Relaxed point defects in MgBe3Te4 (I-42m)

Each is one defect in a periodic cell, named by the atoms that it adds and removes. Nearby atoms may have rearranged, and its site needn't be the most stable one. Unless it was free, the lattice is the bulk crystal's, which may come from another functional.

One interstitial H atom (Be12HMg4Te16), relaxed in r2SCAN with the lattice free:
33
Lattice="5.8912 5.8641 0.0701 5.9447 -5.917 -0.0046 -0.1453 17.5979 -11.5412" pbc="T T T"
Te 7.365 13.305 -10.002
Te 10.115 15.935 -10.001
Te 4.118 16.013 -10.049
Te 7.313 19.216 -10.001
Be 5.832 8.722 -8.722
Be 8.738 11.681 -8.653
Be 5.71 14.643 -8.691
Be 3.366 10.975 -7.976
Te 4.428 7.155 -7.366
Te 1.043 10.395 -7.375
Te 7.13 10.376 -7.302
Te 4.437 13.082 -7.257
H 4.055 10.176 -7.097
Mg 3.022 9.053 -5.959
Be 5.787 5.866 -5.778
Mg 8.774 8.808 -5.776
Be 5.887 11.833 -5.711
Te 1.377 7.353 -4.302
Te 4.454 4.529 -4.234
Te 7.174 7.213 -4.224
Te 4.529 10.479 -4.128
Be 5.891 2.952 -2.924
Be 2.895 5.944 -2.9
Be 8.823 5.893 -2.859
Be 5.856 8.843 -2.832
Te 4.271 1.616 -1.564
Te 7.499 -1.587 -1.541
Te 10.178 1.59 -1.505
Te 7.443 4.313 -1.529
Mg 5.897 0.034 0.002
Mg 11.807 0.006 0.034
Be 8.791 2.944 0.024
Be 2.929 2.964 -0.002
